Relaxed structures: amorphous Al0.5P0.5O1.22N0.52 on 4H-SiC

The learned potential PET-MAD made the insulator by melting and quenching. DFT then relaxed each cell, the stacks only partly.

A periodic stack with two interfaces, and hydrogen caps where the channel is cut (Al20C120H24N24O56P20Si120), relaxed in r2SCAN:
384
Lattice="9.2284 5.328 0 -9.2284 5.328 0 0 0 45.4533" pbc="T T T"
Si 1.51 2.677 0.039
Si 4.549 7.997 0.002
Si 0.01 0.034 0.108
Si -0.016 5.356 0.132
Si -1.531 7.967 0.068
Si 1.504 7.987 0.087
C 4.625 4.449 0.542
C 7.67 4.446 0.538
C 6.116 7.082 0.529
C -4.636 4.449 0.595
C -3.085 7.071 0.558
C 3.043 7.083 0.618
C -0.026 1.793 0.687
C 3.064 1.795 0.653
C -1.545 4.445 0.656
C 1.498 4.434 0.673
C -0.013 7.117 0.743
C 1.538 9.762 0.651
Si -0.004 1.785 2.538
Si 3.075 1.78 2.513
Si -7.685 4.438 2.529
Si -4.619 4.447 2.499
Si -1.54 4.44 2.527
Si 1.531 4.431 2.539
Si 4.622 4.447 2.466
Si 7.678 4.445 2.493
Si -3.08 7.09 2.489
Si 3.072 7.097 2.513
Si 6.142 7.09 2.468
Si -0.002 7.106 2.576
C -1.538 0.888 3.142
C 1.538 0.888 3.142
C -6.152 3.552 3.142
C -3.076 3.552 3.142
C 0 3.552 3.142
C 3.076 3.552 3.142
C 6.152 3.552 3.142
C -4.614 6.216 3.142
C -1.538 6.216 3.142
C 1.538 6.216 3.142
C 4.614 6.216 3.142
C 0 8.88 3.142
Si -1.538 0.888 5.036
Si 1.538 0.888 5.036
Si -6.152 3.552 5.036
Si -3.076 3.552 5.036
Si 0 3.552 5.036
Si 3.076 3.552 5.036
Si 6.152 3.552 5.036
Si -4.614 6.216 5.036
Si -1.538 6.216 5.036
Si 1.538 6.216 5.036
Si 4.614 6.216 5.036
Si 0 8.88 5.036
C -3.076 1.776 5.666
C 0 1.776 5.666
C 3.076 1.776 5.666
C -7.69 4.44 5.666
C -4.614 4.44 5.666
C -1.538 4.44 5.666
C 1.538 4.44 5.666
C 4.614 4.44 5.666
C 7.69 4.44 5.666
C -3.076 7.104 5.666
C 0 7.104 5.666
C 3.076 7.104 5.666
Si -3.076 1.776 7.554
Si 0 1.776 7.554
Si 3.076 1.776 7.554
Si -7.69 4.44 7.554
Si -4.614 4.44 7.554
Si -1.538 4.44 7.554
Si 1.538 4.44 7.554
Si 4.614 4.44 7.554
Si 7.69 4.44 7.554
Si -3.076 7.104 7.554
Si 0 7.104 7.554
Si 3.076 7.104 7.554
C 0 0 8.178
C -4.614 2.664 8.178
C -1.538 2.664 8.178
C 1.538 2.664 8.178
C 4.614 2.664 8.178
C -6.152 5.328 8.178
C -3.076 5.328 8.178
C 0 5.328 8.178
C 3.076 5.328 8.178
C 6.152 5.328 8.178
C -1.538 7.992 8.178
C 1.538 7.992 8.178
Si 0 0 10.071
Si -4.614 2.664 10.071
Si -1.538 2.664 10.071
Si 1.538 2.664 10.071
Si 4.614 2.664 10.071
Si -6.152 5.328 10.071
Si -3.076 5.328 10.071
Si 0 5.328 10.071
Si 3.076 5.328 10.071
Si 6.152 5.328 10.071
Si -1.538 7.992 10.071
Si 1.538 7.992 10.071
C -3.076 1.776 10.702
C 0 1.776 10.702
C 3.076 1.776 10.702
C -7.69 4.44 10.702
C -4.614 4.44 10.702
C -1.538 4.44 10.702
C 1.538 4.44 10.702
C 4.614 4.44 10.702
C 7.69 4.44 10.702
C -3.076 7.104 10.702
C 0 7.104 10.702
C 3.076 7.104 10.702
H -3.076 1.776 11.772
H 0 1.776 11.772
H 3.076 1.776 11.772
H -7.69 4.44 11.772
H -4.614 4.44 11.772
H -1.538 4.44 11.772
H 1.538 4.44 11.772
H 4.614 4.44 11.772
H 7.69 4.44 11.772
H -3.076 7.104 11.772
H 0 7.104 11.772
H 3.076 7.104 11.772
H -3.076 1.776 15.632
H 0 1.776 15.632
H 3.076 1.776 15.632
H -7.69 4.44 15.632
H -4.614 4.44 15.632
H -1.538 4.44 15.632
H 1.538 4.44 15.632
H 4.614 4.44 15.632
H 7.69 4.44 15.632
H -3.076 7.104 15.632
H 0 7.104 15.632
H 3.076 7.104 15.632
C -3.076 1.776 16.702
C 0 1.776 16.702
C 3.076 1.776 16.702
C -7.69 4.44 16.702
C -4.614 4.44 16.702
C -1.538 4.44 16.702
C 1.538 4.44 16.702
C 4.614 4.44 16.702
C 7.69 4.44 16.702
C -3.076 7.104 16.702
C 0 7.104 16.702
C 3.076 7.104 16.702
Si 0 0 17.333
Si -4.614 2.664 17.333
Si -1.538 2.664 17.333
Si 1.538 2.664 17.333
Si 4.614 2.664 17.333
Si -6.152 5.328 17.333
Si -3.076 5.328 17.333
Si 0 5.328 17.333
Si 3.076 5.328 17.333
Si 6.152 5.328 17.333
Si -1.538 7.992 17.333
Si 1.538 7.992 17.333
C 0 0 19.227
C -4.614 2.664 19.227
C -1.538 2.664 19.227
C 1.538 2.664 19.227
C 4.614 2.664 19.227
C -6.152 5.328 19.227
C -3.076 5.328 19.227
C 0 5.328 19.227
C 3.076 5.328 19.227
C 6.152 5.328 19.227
C -1.538 7.992 19.227
C 1.538 7.992 19.227
Si -3.076 1.776 19.85
Si 0 1.776 19.85
Si 3.076 1.776 19.85
Si -7.69 4.44 19.85
Si -4.614 4.44 19.85
Si -1.538 4.44 19.85
Si 1.538 4.44 19.85
Si 4.614 4.44 19.85
Si 7.69 4.44 19.85
Si -3.076 7.104 19.85
Si 0 7.104 19.85
Si 3.076 7.104 19.85
C -3.076 1.776 21.738
C 0 1.776 21.738
C 3.076 1.776 21.738
C -7.69 4.44 21.738
C -4.614 4.44 21.738
C -1.538 4.44 21.738
C 1.538 4.44 21.738
C 4.614 4.44 21.738
C 7.69 4.44 21.738
C -3.076 7.104 21.738
C 0 7.104 21.738
C 3.076 7.104 21.738
Si -1.538 0.888 22.369
Si 1.538 0.888 22.369
Si -6.152 3.552 22.369
Si -3.076 3.552 22.369
Si 0 3.552 22.369
Si 3.076 3.552 22.369
Si 6.152 3.552 22.369
Si -4.614 6.216 22.369
Si -1.538 6.216 22.369
Si 1.538 6.216 22.369
Si 4.614 6.216 22.369
Si 0 8.88 22.369
C -1.538 0.888 24.262
C 1.538 0.888 24.262
C -6.152 3.552 24.262
C -3.076 3.552 24.262
C 0 3.552 24.262
C 3.076 3.552 24.262
C 6.152 3.552 24.262
C -4.614 6.216 24.262
C -1.538 6.216 24.262
C 1.538 6.216 24.262
C 4.614 6.216 24.262
C 0 8.88 24.262
Si 3.077 7.1 24.84
Si -3.068 1.778 24.9
Si -0.007 1.777 24.858
Si 3.082 1.779 24.876
Si -7.685 4.439 24.887
Si -4.607 4.442 24.855
Si -1.529 4.442 24.929
Si 1.549 4.435 24.899
Si 4.622 4.445 24.892
Si -3.072 7.096 24.944
Si -0.006 7.099 24.924
Si -1.536 9.758 24.876
C -0.005 1.773 26.717
C -4.584 4.437 26.689
C -6.134 7.11 26.734
C 3.086 7.092 26.674
C -3.05 1.782 26.829
C -7.661 4.439 26.801
C 1.592 4.414 26.808
C 4.659 4.46 26.785
C -1.518 9.748 26.751
C -1.494 4.444 26.856
C -3.063 7.08 26.901
C 0.007 7.096 26.853
Si 1.555 2.612 27.324
Si -4.625 2.688 27.304
Si -9.213 5.328 27.309
Si 1.573 7.973 27.334
Si -3.084 5.26 27.446
Si 3.126 5.344 27.357
Si 6.2 5.322 27.392
Si -6.083 5.35 27.364
Si -1.501 2.67 27.456
Si 4.596 2.684 27.465
Si 0.092 5.308 27.544
Si -1.524 8.007 27.515
O -5.871 5.408 28.93
O 1.314 2.269 28.953
O 3.241 5.719 29.022
O 1.818 7.822 28.992
N 4.358 8.078 29.004
N -0.203 0.158 29.078
N 4.403 2.922 29.066
O -3.222 4.885 29.075
O 6.471 5.28 29.071
N -1.292 2.623 29.248
N 0.427 5.193 29.163
N -1.492 8.34 29.264
P 3.162 7.199 29.502
P 0.013 1.742 29.641
P 7.742 4.559 29.687
Al -4.877 4.434 30.001
Al -2.256 3.926 30.311
P 4.583 2.754 30.563
P 0.234 5.551 30.684
O 0.267 7.147 30.948
N -1.32 5.286 31.046
Al -1.688 7.138 30.973
O -3.499 7.167 31.033
O 3.145 7.272 31.047
O 0.362 1.701 31.113
O -3.732 3.511 31.223
O 4.988 4.211 31.171
O -6.172 4.741 31.229
O 7.808 4.738 31.199
O 3.3 2.401 31.311
N 1.371 5.212 31.764
Al 1.911 1.723 32.03
Al 1.71 7.047 32.218
O 5.301 6.279 32.436
Al 4.464 7.8 32.378
P 5.007 4.793 32.635
P -6.577 4.456 32.701
O 1.46 8.774 32.663
N -1.368 7.758 32.789
Al -1.305 9.642 32.934
Al 1.909 4.358 33.224
O 3.711 4.34 33.274
N -7.045 5.806 33.322
O 1.26 2.755 33.377
O -5.321 3.849 33.353
O 6.206 4.292 33.413
O 2.999 6.864 33.57
P -1.184 6.882 34.031
O -1.204 5.353 34.078
O 8.724 5.403 34.101
Al 1.041 1.302 34.43
O 1.434 5.232 34.695
Al 2.897 6.133 35.198
N -0.591 7.353 35.384
O -0.448 2.099 35.603
Al -0.08 5.369 35.609
Al 8.091 5.772 35.727
O 4.184 5.047 35.767
O 6.415 6.044 35.943
O 1.757 1.626 36.134
O -3.031 8.895 36.123
P 5.51 4.908 36.484
Al -1.426 8.397 36.634
P 0.614 2.441 36.752
O 2.447 6.7 36.808
O -0.389 9.906 36.795
N 0.812 3.995 36.907
O -1.023 5.47 37.139
O -0.003 1.853 38.05
O 5.443 5.003 37.996
P 0.06 4.874 38.09
P 2.241 6.834 38.353
N -1.202 8.129 38.414
Al 0.3 9.198 38.416
O 1.814 8.319 38.486
N 0.956 5.936 38.84
N -2.52 2.123 38.936
P -2.34 7.293 39.144
P -1.07 2.515 39.255
N -0.568 4.044 39.299
Al 5.373 6.265 39.264
N 3.474 6.381 39.295
O 0.481 10.368 39.643
O -1.731 6.3 40.102
N -0.516 1.906 40.603
Al -0.285 5.436 40.805
P 0.041 0.438 40.911
Al 3.046 5.526 40.904
O 5.867 5.612 40.889
O -4.843 6.543 41.316
N -5.79 3.695 41.428
O 1.373 4.984 41.42
O 3.52 3.907 41.589
N 8.2 4.992 41.745
N -7.796 6.022 41.728
Al -5.952 5.393 41.832
O -0.026 7.056 41.815
O -2.94 8.714 41.825
O -1.387 4.518 41.893
O -3.391 3.068 42.025
P 6.658 4.854 41.98
O 3.91 6.613 42.022
Al -4.52 8.012 42.077
P 4.266 8.058 42.281
Al 2.117 4.006 42.726
P -2.253 3.818 42.888
P 1.448 0.985 43.313
P -0.003 7.114 43.29
O 6.25 5.279 43.509
N 1.468 2.565 43.729
O -3.006 4.971 43.749
N -6.43 5.537 43.733
N -1.544 2.773 43.777
O -4.644 7.951 43.811
O 0.204 0.266 43.942
O 2.766 5.134 43.88
O 0.005 5.67 43.925
O -1.267 7.827 43.865
O 1.236 7.876 43.864
O 4.263 8.153 43.856
Si 6.147 5.318 45.23
Si -1.545 2.672 45.431
Si 4.59 2.655 45.393
Si -3.071 5.262 45.409
Si 3.025 5.288 45.439
Si -6.171 5.365 45.422

A periodic stack with two interfaces, and hydrogen caps where the channel is cut (Al20C120H24N24O56P20Si120), relaxed in r2SCAN:
384
Lattice="9.2284 5.328 0 -9.2284 5.328 0 0 0 46.5455" pbc="T T T"
Si -1.591 2.684 0.039
Si 3.051 5.232 0.023
Si 6.142 5.322 0.086
Si 1.532 7.978 0.117
Si 4.552 7.988 0.076
Si -1.526 8.061 0.054
C -6.173 7.087 0.482
C -0.05 1.786 0.649
C -4.64 4.441 0.645
C 1.48 4.436 0.609
C 4.605 4.404 0.631
C -1.574 4.457 0.585
C -3.057 7.109 0.628
C 1.5 9.784 0.611
C 7.687 4.474 0.708
C 3.051 7.042 0.664
C -0.012 7.126 0.661
C 6.106 7.118 0.651
Si -3.085 1.781 2.533
Si -0.007 1.777 2.519
Si -4.617 4.446 2.516
Si -1.544 4.446 2.491
Si 1.523 4.44 2.499
Si 4.617 4.429 2.514
Si 7.693 4.446 2.548
Si -7.702 4.451 2.511
Si -6.153 7.098 2.456
Si -3.072 7.104 2.5
Si -0.003 7.106 2.53
Si 3.073 7.085 2.536
C -1.538 0.888 3.142
C 1.538 0.888 3.142
C -6.152 3.552 3.142
C -3.076 3.552 3.142
C 0 3.552 3.142
C 3.076 3.552 3.142
C 6.152 3.552 3.142
C -4.614 6.216 3.142
C -1.538 6.216 3.142
C 1.538 6.216 3.142
C 4.614 6.216 3.142
C 0 8.88 3.142
Si -1.538 0.888 5.036
Si 1.538 0.888 5.036
Si -6.152 3.552 5.036
Si -3.076 3.552 5.036
Si 0 3.552 5.036
Si 3.076 3.552 5.036
Si 6.152 3.552 5.036
Si -4.614 6.216 5.036
Si -1.538 6.216 5.036
Si 1.538 6.216 5.036
Si 4.614 6.216 5.036
Si 0 8.88 5.036
C -3.076 1.776 5.666
C 0 1.776 5.666
C 3.076 1.776 5.666
C -7.69 4.44 5.666
C -4.614 4.44 5.666
C -1.538 4.44 5.666
C 1.538 4.44 5.666
C 4.614 4.44 5.666
C 7.69 4.44 5.666
C -3.076 7.104 5.666
C 0 7.104 5.666
C 3.076 7.104 5.666
Si -3.076 1.776 7.554
Si 0 1.776 7.554
Si 3.076 1.776 7.554
Si -7.69 4.44 7.554
Si -4.614 4.44 7.554
Si -1.538 4.44 7.554
Si 1.538 4.44 7.554
Si 4.614 4.44 7.554
Si 7.69 4.44 7.554
Si -3.076 7.104 7.554
Si 0 7.104 7.554
Si 3.076 7.104 7.554
C 0 0 8.178
C -4.614 2.664 8.178
C -1.538 2.664 8.178
C 1.538 2.664 8.178
C 4.614 2.664 8.178
C -6.152 5.328 8.178
C -3.076 5.328 8.178
C 0 5.328 8.178
C 3.076 5.328 8.178
C 6.152 5.328 8.178
C -1.538 7.992 8.178
C 1.538 7.992 8.178
Si 0 0 10.071
Si -4.614 2.664 10.071
Si -1.538 2.664 10.071
Si 1.538 2.664 10.071
Si 4.614 2.664 10.071
Si -6.152 5.328 10.071
Si -3.076 5.328 10.071
Si 0 5.328 10.071
Si 3.076 5.328 10.071
Si 6.152 5.328 10.071
Si -1.538 7.992 10.071
Si 1.538 7.992 10.071
C -3.076 1.776 10.702
C 0 1.776 10.702
C 3.076 1.776 10.702
C -7.69 4.44 10.702
C -4.614 4.44 10.702
C -1.538 4.44 10.702
C 1.538 4.44 10.702
C 4.614 4.44 10.702
C 7.69 4.44 10.702
C -3.076 7.104 10.702
C 0 7.104 10.702
C 3.076 7.104 10.702
H -3.076 1.776 11.772
H 0 1.776 11.772
H 3.076 1.776 11.772
H -7.69 4.44 11.772
H -4.614 4.44 11.772
H -1.538 4.44 11.772
H 1.538 4.44 11.772
H 4.614 4.44 11.772
H 7.69 4.44 11.772
H -3.076 7.104 11.772
H 0 7.104 11.772
H 3.076 7.104 11.772
H -3.076 1.776 15.632
H 0 1.776 15.632
H 3.076 1.776 15.632
H -7.69 4.44 15.632
H -4.614 4.44 15.632
H -1.538 4.44 15.632
H 1.538 4.44 15.632
H 4.614 4.44 15.632
H 7.69 4.44 15.632
H -3.076 7.104 15.632
H 0 7.104 15.632
H 3.076 7.104 15.632
C -3.076 1.776 16.702
C 0 1.776 16.702
C 3.076 1.776 16.702
C -7.69 4.44 16.702
C -4.614 4.44 16.702
C -1.538 4.44 16.702
C 1.538 4.44 16.702
C 4.614 4.44 16.702
C 7.69 4.44 16.702
C -3.076 7.104 16.702
C 0 7.104 16.702
C 3.076 7.104 16.702
Si 0 0 17.333
Si -4.614 2.664 17.333
Si -1.538 2.664 17.333
Si 1.538 2.664 17.333
Si 4.614 2.664 17.333
Si -6.152 5.328 17.333
Si -3.076 5.328 17.333
Si 0 5.328 17.333
Si 3.076 5.328 17.333
Si 6.152 5.328 17.333
Si -1.538 7.992 17.333
Si 1.538 7.992 17.333
C 0 0 19.227
C -4.614 2.664 19.227
C -1.538 2.664 19.227
C 1.538 2.664 19.227
C 4.614 2.664 19.227
C -6.152 5.328 19.227
C -3.076 5.328 19.227
C 0 5.328 19.227
C 3.076 5.328 19.227
C 6.152 5.328 19.227
C -1.538 7.992 19.227
C 1.538 7.992 19.227
Si -3.076 1.776 19.85
Si 0 1.776 19.85
Si 3.076 1.776 19.85
Si -7.69 4.44 19.85
Si -4.614 4.44 19.85
Si -1.538 4.44 19.85
Si 1.538 4.44 19.85
Si 4.614 4.44 19.85
Si 7.69 4.44 19.85
Si -3.076 7.104 19.85
Si 0 7.104 19.85
Si 3.076 7.104 19.85
C -3.076 1.776 21.738
C 0 1.776 21.738
C 3.076 1.776 21.738
C -7.69 4.44 21.738
C -4.614 4.44 21.738
C -1.538 4.44 21.738
C 1.538 4.44 21.738
C 4.614 4.44 21.738
C 7.69 4.44 21.738
C -3.076 7.104 21.738
C 0 7.104 21.738
C 3.076 7.104 21.738
Si -1.538 0.888 22.369
Si 1.538 0.888 22.369
Si -6.152 3.552 22.369
Si -3.076 3.552 22.369
Si 0 3.552 22.369
Si 3.076 3.552 22.369
Si 6.152 3.552 22.369
Si -4.614 6.216 22.369
Si -1.538 6.216 22.369
Si 1.538 6.216 22.369
Si 4.614 6.216 22.369
Si 0 8.88 22.369
C -1.538 0.888 24.262
C 1.538 0.888 24.262
C -6.152 3.552 24.262
C -3.076 3.552 24.262
C 0 3.552 24.262
C 3.076 3.552 24.262
C 6.152 3.552 24.262
C -4.614 6.216 24.262
C -1.538 6.216 24.262
C 1.538 6.216 24.262
C 4.614 6.216 24.262
C 0 8.88 24.262
Si -3.071 7.1 24.845
Si 0.002 1.77 24.883
Si -7.688 4.447 24.937
Si -4.609 4.449 24.907
Si -1.527 4.437 24.862
Si 1.537 4.444 24.862
Si 4.612 4.442 24.931
Si 7.697 4.45 24.911
Si -6.152 7.088 24.881
Si 0.013 7.109 24.857
Si 3.08 7.093 24.891
Si 6.15 7.092 24.902
C 0.011 1.775 26.744
C -1.492 4.44 26.736
C 1.547 4.442 26.733
C -6.144 7.076 26.746
C -3.028 7.1 26.692
C 0.043 7.121 26.716
C -4.564 4.462 26.818
C 7.706 4.457 26.844
C 3.098 7.077 26.753
C 6.16 7.078 26.79
C 4.613 4.413 26.909
C -7.67 4.453 26.865
Si 1.547 2.668 27.286
Si -2.994 5.34 27.323
Si 0.041 5.347 27.316
Si -1.501 7.992 27.272
Si -1.521 2.672 27.367
Si -4.584 7.895 27.365
Si 1.588 7.988 27.408
Si 4.628 7.983 27.397
Si 0.013 0.041 27.547
Si -6.104 5.326 27.524
Si 3.036 5.318 27.465
Si 6.158 5.318 27.488
O 1.633 2.66 28.933
O -4.493 7.518 28.915
O -1.494 7.763 28.939
O -1.579 2.672 28.966
O -2.572 5.476 28.985
O 4.505 8.045 28.98
N 0.04 5.657 29.109
N 1.738 7.827 29.127
N 2.647 5.246 29.204
O 6.282 5.35 29.199
N -0.045 0.297 29.263
N -6.139 5.306 29.297
P -1.395 6.326 29.537
Al 1.551 0.954 29.812
Al -1.566 1.182 29.839
P 1.565 6.354 29.765
Al -5.947 3.486 29.981
Al 2.61 3.602 30.194
Al -5.14 6.86 30.42
Al 5.608 4.47 30.725
O 4.23 3.444 30.866
O 2.383 1.923 31.037
N -1.576 6.509 31.099
N 1.583 6.366 31.335
O -2.143 9.047 31.327
O -2.107 1.749 31.439
O -4.452 3.018 31.404
O -4.114 5.997 31.523
O 5.028 5.842 31.612
O 2.448 8.891 31.629
P 5.688 7.169 31.987
P -1.386 7.975 32.119
P -2.725 5.852 32.172
P 1.552 7.684 32.299
N 0.085 8.263 32.469
O -2.497 4.54 32.781
Al -5.29 3.196 33.035
N -2.333 7.123 33.158
O 5.437 7.495 33.458
N 2.459 7.487 33.599
O 7.362 4.369 33.847
O -5.536 4.165 34.68
O -4.085 6.213 34.888
Al -2.356 6.655 34.911
P 7.113 4.127 35.275
Al 2.736 7.932 35.307
P -4.899 5.221 35.701
O -1.623 5.264 35.773
N -1.841 8.052 35.936
N 6.512 5.301 36.085
O 3.961 7.111 36.27
O -3.825 4.276 36.428
O 1.542 8.368 36.442
N -5.936 5.786 36.681
P -2.41 4.778 36.98
P 6.24 5.172 37.649
O -1.877 3.563 37.688
P 3.97 6.779 37.773
O 0.03 7.172 37.942
Al -1.678 7.613 37.859
P 1.339 7.958 37.928
O 3.935 2.626 38.036
N -2.656 6.011 37.989
N 4.627 5.324 38.057
P -5.938 6.555 38.088
O 2.462 6.775 38.18
O 7.048 6.285 38.341
N -2.624 9.111 38.369
O 4.789 7.827 38.55
O 1.865 1.244 38.6
Al -2.687 2.516 38.873
O 1.499 9.053 38.885
N -5.004 5.764 39.219
Al 4.728 3.773 39.274
P -3.491 5.651 39.468
Al -1.666 9.448 40.021
Al 0.899 1.042 40.071
O 0.232 2.72 40.093
O -1.512 7.66 40.067
O 8.827 5.25 40.295
O -2.19 2.992 40.463
O 3.729 3.034 40.578
O 5.896 4.577 40.58
O 2.493 6.825 40.791
P -0.791 3.323 41.037
O -0.684 4.852 41.096
Al -1.052 6.57 41.329
O 2.088 1.262 41.409
P 3.177 2.266 41.793
Al 5.934 5.335 42.11
P 1.985 7.19 42.124
N 0.389 7.24 42.349
O -0.584 2.71 42.442
O -4.898 6.804 42.448
O 6.04 6.972 42.527
N 2.493 3.371 42.773
O 7.409 4.505 42.803
O -2.099 6.68 42.821
N 2.74 8.494 42.759
O 4.554 4.776 43.003
O 2.337 5.958 43.144
P 3.119 4.649 43.429
Al -3.675 6.706 43.71
Al -0.648 6.963 43.866
Al -0.21 2.035 44.002
Al 5.957 7.183 44.182
P 7.649 4.571 44.308
P 3.045 8.642 44.289
N -0.299 0.198 44.735
O -6.186 4.812 44.84
O -1.731 2.597 44.91
O 1.134 2.621 44.914
O -3.28 5.425 44.878
N 6.349 5.395 44.931
O -0.158 5.653 44.912
O -4.351 7.892 44.851
N 4.411 7.942 44.879
N -1.335 8.382 44.898
O 3.062 4.753 44.986
O 1.771 8.004 45.019
Si -4.567 7.966 46.44
Si -0.049 0.046 46.508
Si 1.461 2.668 46.491
Si -6.171 5.262 46.497
Si -3.121 5.352 46.479
Si -0.049 5.381 46.498
